Relaxed structures from a DFT study of the gas-phase reaction Ti(N(CH3)2)4 + cyclo[NHSiH2NHSiH2] → Ti(cyclo[NSiH2NHSiH2])(N(CH3)2)3 + HN(CH3)2; second reactant: a molecular model of a silazane ring of two Si, surface modeled: silicon nitride

They can include metastable forms and fragments. Learned potentials proposed many of the starting structures.

A free molecule (6 C, 23 H, 5 N, 2 Si and 1 Ti atoms, singlet), relaxed in ωB97X-D3(BJ):
37
pbc="F F F"
Ti 0.179 0.004 0.223
C 2.576 -0.866 1.871
H 3.073 -1.832 1.653
H 1.806 -1.04 2.637
H 3.339 -0.191 2.305
N 1.978 -0.293 0.688
C 2.916 -0.038 -0.388
H 3.408 -0.965 -0.741
H 3.706 0.675 -0.081
H 2.399 0.409 -1.256
C -2.003 0.028 2.333
H -1.99 1.108 2.127
H -1.838 -0.115 3.418
H -3.013 -0.359 2.095
N -0.984 -0.636 1.553
C -0.924 -2.073 1.755
H -0.668 -2.329 2.801
H -0.152 -2.522 1.105
H -1.886 -2.563 1.512
C 0.844 2.95 0.185
H 0.429 3.711 0.873
H 1.074 3.46 -0.772
H 1.786 2.581 0.616
N -0.079 1.853 -0.006
C -1.348 2.254 -0.583
H -1.872 2.987 0.061
H -1.219 2.711 -1.583
H -2.015 1.384 -0.701
N -0.294 -0.898 -1.413
Si -1.818 -1.641 -1.765
H -3.002 -0.976 -1.146
H -1.922 -3.087 -1.421
N -1.574 -1.296 -3.447
H -2.069 -1.516 -4.291
Si -0.046 -0.557 -3.09
H 1.139 -1.217 -3.707
H 0.063 0.894 -3.422

The products' complex (8 C, 30 H, 6 N, 2 Si and 1 Ti atoms, singlet), relaxed in ωB97X-D3(BJ):
47
pbc="F F F"
Ti 0.091 -0.006 0.096
C 1.969 0.293 -2.472
H 2.846 0.042 -1.86
H 2.312 0.816 -3.381
H 1.469 -0.641 -2.757
N 1.059 1.123 -1.672
C 1.713 2.361 -1.234
H 2.156 2.918 -2.079
H 0.985 2.998 -0.716
H 2.513 2.104 -0.524
C -0.44 -2.514 1.606
H 0.076 -2.938 0.734
H 0.308 -2.331 2.399
H -1.155 -3.275 1.969
N -1.136 -1.285 1.23
C -1.91 -0.788 2.357
H -2.635 -1.55 2.702
H -2.476 0.104 2.061
H -1.265 -0.529 3.218
C 2.452 0.275 1.901
H 1.893 1.181 2.179
H 2.54 -0.36 2.805
H 3.476 0.596 1.625
N 1.803 -0.421 0.812
C 2.548 -1.586 0.376
H 2.659 -2.327 1.192
H 3.567 -1.315 0.037
H 2.032 -2.083 -0.46
C -1.796 2.18 -0.344
H -2.799 2.19 0.122
H -1.541 3.224 -0.614
H -1.881 1.594 -1.272
N -0.805 1.6 0.542
C -0.707 2.288 1.809
H -0.063 1.735 2.509
H -0.288 3.308 1.696
H -1.697 2.389 2.294
N -0.66 -1.062 -1.242
H 0.258 1.356 -2.253
Si -2.207 -1.585 -0.469
H -3.201 -0.595 0.053
H -2.478 -2.987 -0.027
N -2.78 -1.665 -2.216
H -3.661 -1.936 -2.613
Si -1.313 -1.123 -2.837
H -1.278 0.231 -3.504
H -0.553 -2.005 -3.777
